Relaxed surfaces of LiMgSb (F-43m)

Miller indices refer to the conventional cell with roughly a = 6.6 Å. A slab's termination, or an adsorbate's site, needn't be the most stable one. Unless it was free, the lattice is the bulk crystal's, which may come from another functional.

A (110) slab (7 Li, 7 Mg and 7 Sb atoms), relaxed in r2SCAN with the first 9 atoms held:
21
Lattice="4.6759 0 0 0 6.6127 0 0 0 28.3476" pbc="T T F"
Sb 0 0 11.836
Mg 2.338 1.653 11.836
Li 0 3.306 11.836
Li 2.338 0 14.174
Sb 2.338 3.306 14.174
Mg 0 4.959 14.174
Sb 0 0 16.512
Mg 2.338 1.653 16.512
Li 0 3.306 16.512
Sb 0 0.02 6.886
Mg 2.338 1.245 7.367
Mg 0 5.023 9.058
Li 0 1.596 9.219
Sb 2.338 3.291 9.612
Li 2.338 5.082 11.622
Li 2.338 5.082 16.726
Sb 2.338 3.291 18.736
Li 0 1.596 19.129
Mg 0 5.023 19.289
Mg 2.338 1.245 20.981
Sb 0 0.02 21.461

A (111) slab (8 Li, 8 Mg and 8 Sb atoms), relaxed in r2SCAN with the first 10 atoms held:
24
Lattice="4.6759 0 0 0 8.0988 0 0 0 29.5913" pbc="T T F"
Mg 0 0 11.932
Mg 2.338 4.049 11.932
Sb 0 2.7 12.887
Sb 2.338 6.749 12.887
Li 0 0 14.796
Li 2.338 4.049 14.796
Mg 0 2.7 15.75
Mg 2.338 6.749 15.75
Sb 2.338 1.35 16.705
Sb 0 5.399 16.705
Mg 2.338 1.467 8.203
Mg 0 5.63 8.944
Sb 2.338 4.111 8.991
Sb 0 0.249 9.05
Li 0 2.844 10.053
Li 2.338 1.286 11.133
Li 0 5.4 13.842
Li 2.338 3.945 17.871
Mg 2.338 1.226 19.659
Mg 0 5.482 19.789
Sb 2.338 4.033 20.582
Sb 0 0.002 20.751
Li 0 2.678 21.418
Li 2.338 6.755 21.556
